Relaxed surfaces of TlZr3F13 (P-3m1)

Miller indices refer to the conventional cell with roughly a = 7.8 Å, c = 9.5 Å. A slab's termination, or an adsorbate's site, needn't be the most stable one. Unless it was free, the lattice is the bulk crystal's, which may come from another functional.

A (10-10) slab (52 F, 4 Tl and 12 Zr atoms), relaxed in r2SCAN+rVV10:
68
Lattice="7.7614 0 0 0 9.3284 0 0 0 28.586" pbc="T T F"
F 3.887 0.878 6.639
F 2.471 2.89 7.869
F 5.309 2.885 7.869
Zr 3.888 1.658 8.36
Tl 0.006 3.746 8.686
F 2.494 9.242 8.678
F 5.281 9.242 8.678
F 1.618 6.029 8.844
F 6.156 6.027 8.846
F 0.006 8.275 8.782
F 3.887 7.365 9.556
Zr 1.792 7.698 9.789
Zr 5.983 7.698 9.789
F 2.66 1.958 10.245
F 5.114 1.958 10.245
F 0.007 6.972 10.793
F 1.318 9.314 11
F 6.456 9.314 11
F 0.007 2.159 11.075
F 2.56 7.141 11.658
F 5.214 7.141 11.658
Zr 1.856 1.735 12.1
Zr 5.919 1.736 12.1
F 1.67 3.677 12.201
F 6.103 3.678 12.198
F 3.887 2.187 12.498
F 2.672 9.322 13.015
F 5.103 9.322 13.016
F 0.007 0.999 13.181
Tl 0.007 5.57 13.291
Zr 3.887 7.61 13.281
F 3.886 5.672 13.457
F 1.814 2.115 14.23
F 5.962 2.117 14.229
F 2.08 7.217 14.34
F 5.694 7.215 14.341
F 0.008 3.66 15.113
Zr 0.007 1.722 15.289
Tl 3.887 3.761 15.279
F 3.887 8.333 15.389
F 1.222 0.01 15.555
F 6.552 0.01 15.554
F 0.007 7.144 16.072
F 2.223 5.655 16.369
F 5.552 5.654 16.372
Zr 2.038 7.596 16.47
Zr 5.737 7.596 16.47
F 1.334 2.191 16.912
F 6.441 2.191 16.911
F 3.887 7.173 17.495
F 2.576 0.017 17.57
F 5.199 0.018 17.569
F 3.887 2.36 17.777
F 1.234 7.374 18.324
F 6.541 7.374 18.324
Zr 2.102 1.634 18.781
Zr 5.672 1.634 18.781
F 0.006 1.967 19.014
F 2.276 3.303 19.726
F 5.499 3.304 19.724
F 3.888 1.056 19.788
F 1.4 0.089 19.892
F 6.375 0.09 19.892
Tl 3.888 5.585 19.884
Zr 0.006 7.674 20.21
F 1.423 6.442 20.701
F 6.347 6.447 20.701
F 0.007 8.454 21.93

A (0001) slab (52 F, 4 Tl and 12 Zr atoms), relaxed in r2SCAN+rVV10:
68
Lattice="7.7614 0 0 -3.8807 6.7216 0 0 0 35.4637" pbc="T T F"
Tl 3.881 2.241 7.812
F 2.215 1.279 9.388
F 5.546 1.279 9.388
F 3.881 4.164 9.388
F 3.881 0.208 10.942
F 2.121 3.257 10.942
F 5.641 3.257 10.942
F 0 1.461 10.955
F -2.615 5.991 10.955
F 2.615 5.991 10.955
Zr 2.046 1.181 11.37
Zr 5.716 1.181 11.37
Zr 3.881 4.359 11.37
F 3.881 2.241 12.178
F 2.453 0.001 13.072
F 5.309 0.001 13.072
F 1.227 2.124 13.072
F 6.534 2.124 13.072
F 2.655 4.597 13.072
F 5.106 4.597 13.072
F 0 4.481 14.043
Zr 0 2.362 14.786
Zr -1.835 5.54 14.786
Zr 1.835 5.54 14.786
F 1.275 0.736 15.204
F 6.486 0.736 15.204
F -1.817 3.432 15.173
F 1.817 3.432 15.173
F 3.881 5.249 15.204
F 0 6.579 15.173
F 0 2.593 16.718
F -1.635 5.425 16.718
F 1.635 5.425 16.718
Tl 3.881 2.241 16.823
Tl 0 4.481 18.64
F 2.246 1.297 18.746
F 5.516 1.297 18.746
F 3.881 4.128 18.746
F 3.881 0.143 20.29
F 0 1.472 20.26
F 2.064 3.289 20.29
F 5.698 3.289 20.29
F -2.606 5.985 20.26
F 2.606 5.985 20.26
Zr 2.046 1.181 20.678
Zr 5.716 1.181 20.678
Zr 3.881 4.359 20.678
F 3.881 2.241 21.421
F -1.226 2.124 22.392
F 1.226 2.124 22.392
F -2.654 4.598 22.392
F 2.654 4.598 22.392
F -1.428 6.721 22.392
F 1.428 6.721 22.392
F 0 4.481 23.286
Zr 0 2.362 24.094
Zr -1.835 5.541 24.094
Zr 1.835 5.541 24.094
F 1.266 0.731 24.509
F 6.496 0.731 24.509
F -1.76 3.465 24.521
F 1.76 3.465 24.521
F 3.881 5.26 24.509
F 0 6.513 24.521
F 0 2.558 26.076
F -1.666 5.443 26.076
F 1.666 5.443 26.076
Tl 0 4.481 27.651

A (20-21) slab (104 F, 8 Tl and 24 Zr atoms), relaxed in r2SCAN+rVV10 with the first 48 atoms held:
136
Lattice="7.7614 0 0 3.8807 19.8306 0 0 0 27.7092" pbc="T T F"
F 3.881 4.989 11.746
F 2.657 7.217 11.86
F 5.105 7.217 11.86
F 7.761 13.242 11.9
Zr 1.836 5.286 12.163
Zr 5.926 5.286 12.163
Zr 3.881 8.91 12.214
Zr 7.761 15.14 12.334
Zr 5.716 18.764 12.384
Zr 9.807 18.764 12.384
F 3.881 10.808 12.647
F 6.537 16.834 12.687
F 8.986 16.834 12.687
F 7.761 19.062 12.802
F 7.761 4.573 13.009
Tl 7.761 10.795 13.021
F 3.881 17.699 13.127
F 1.632 0.712 13.15
F 6.13 0.712 13.15
F 5.945 14.415 13.211
F 9.578 14.415 13.211
F 2.606 4.24 13.824
F 5.156 4.24 13.824
F 1.433 6.498 13.855
F 6.329 6.498 13.855
F 2.606 8.756 13.886
F 5.156 8.756 13.886
F 5.697 18.411 14.498
F 9.825 18.411 14.498
F 6.13 12.284 14.559
F 9.393 12.284 14.559
F 7.761 15.128 14.582
Tl 7.761 2.2 14.688
F 7.761 8.423 14.7
F 3.881 13.765 14.908
F 5.105 15.993 15.022
F 10.418 15.993 15.022
F 3.881 2.188 15.062
Zr 5.926 14.062 15.325
Zr 9.597 14.062 15.325
Zr 3.881 17.687 15.376
Zr 3.881 4.085 15.496
Zr 1.836 7.71 15.546
Zr 5.926 7.71 15.546
F 2.657 5.779 15.849
F 5.105 5.779 15.849
F 3.881 19.584 15.809
F 3.881 8.007 15.963
F 7.756 6.657 7.294
F 6.365 10.075 7.456
F 9.149 10.085 7.459
F 5.51 15.352 7.499
F 10.012 15.351 7.499
F 2.485 1.069 7.999
F 5.29 1.064 8.009
F 3.877 10.405 8.263
F 3.88 17.406 8.38
F 6.457 18.296 8.542
F 9.066 18.294 8.543
Tl 3.846 4.017 8.799
F 7.768 4.45 8.756
F 7.761 16.184 8.754
Zr 3.881 0.194 9.023
Zr 5.67 16.431 9.031
Zr 9.853 16.43 9.031
Zr 7.759 6.38 9.156
Zr 2.028 10.024 9.225
Zr 5.727 10.022 9.224
F 6.425 8.009 9.277
F 9.093 8.011 9.273
F 3.881 15.412 9.715
Tl 7.738 1.896 9.769
F 7.758 10.336 9.755
F 5.483 11.833 9.873
F 10.035 11.834 9.877
F 3.881 1.947 10.011
F 1.836 5.669 10.014
F 5.926 5.661 10.012
F 3.879 8.891 10.016
F 6.433 15.264 10.645
F 9.09 15.263 10.645
F 6.453 19.7 10.698
F 9.073 19.702 10.698
F 5.222 17.538 10.751
F 10.3 17.537 10.752
F 1.618 3.539 11.327
F 6.143 3.534 11.335
F 7.761 6.36 11.448
F 2.041 9.615 11.376
F 5.718 9.615 11.375
Tl 3.883 13.253 11.579
F 3.881 19.517 11.554
Tl 7.76 19.574 16.131
F 7.761 13.309 16.156
F 2.044 3.381 16.334
F 5.72 3.381 16.333
F 7.762 6.635 16.261
F 6.144 9.457 16.383
F 9.38 9.462 16.375
F 2.569 13.125 17.011
F 5.189 13.127 17.012
F 6.42 15.288 16.958
F 9.104 15.289 16.957
F 5.209 17.562 17.064
F 10.314 17.563 17.065
F 3.882 4.105 17.693
F 1.835 7.335 17.697
F 5.925 7.327 17.696
F 3.88 11.048 17.698
F 2.279 1.163 17.836
F 5.487 1.162 17.832
Tl 7.784 11.099 17.94
F 7.764 2.659 17.954
F 7.761 17.414 17.994
F 1.337 4.987 18.433
F 6.43 4.985 18.437
Zr 2.034 2.974 18.485
Zr 5.733 2.972 18.484
Zr 7.764 6.616 18.553
Zr 3.88 12.802 18.686
Zr 5.973 16.395 18.678
Zr 9.551 16.396 18.678
Tl 3.915 8.978 18.91
F 7.754 8.546 18.953
F 3.881 16.643 18.955
F 5.185 14.53 19.167
F 10.338 14.532 19.166
F 7.762 15.421 19.329
F 3.884 2.591 19.446
F 2.472 11.931 19.7
F 5.276 11.926 19.71
F 6.132 17.474 20.21
F 9.392 17.475 20.21
F 1.396 2.921 20.253
F 6.373 2.911 20.251
F 7.767 6.338 20.415
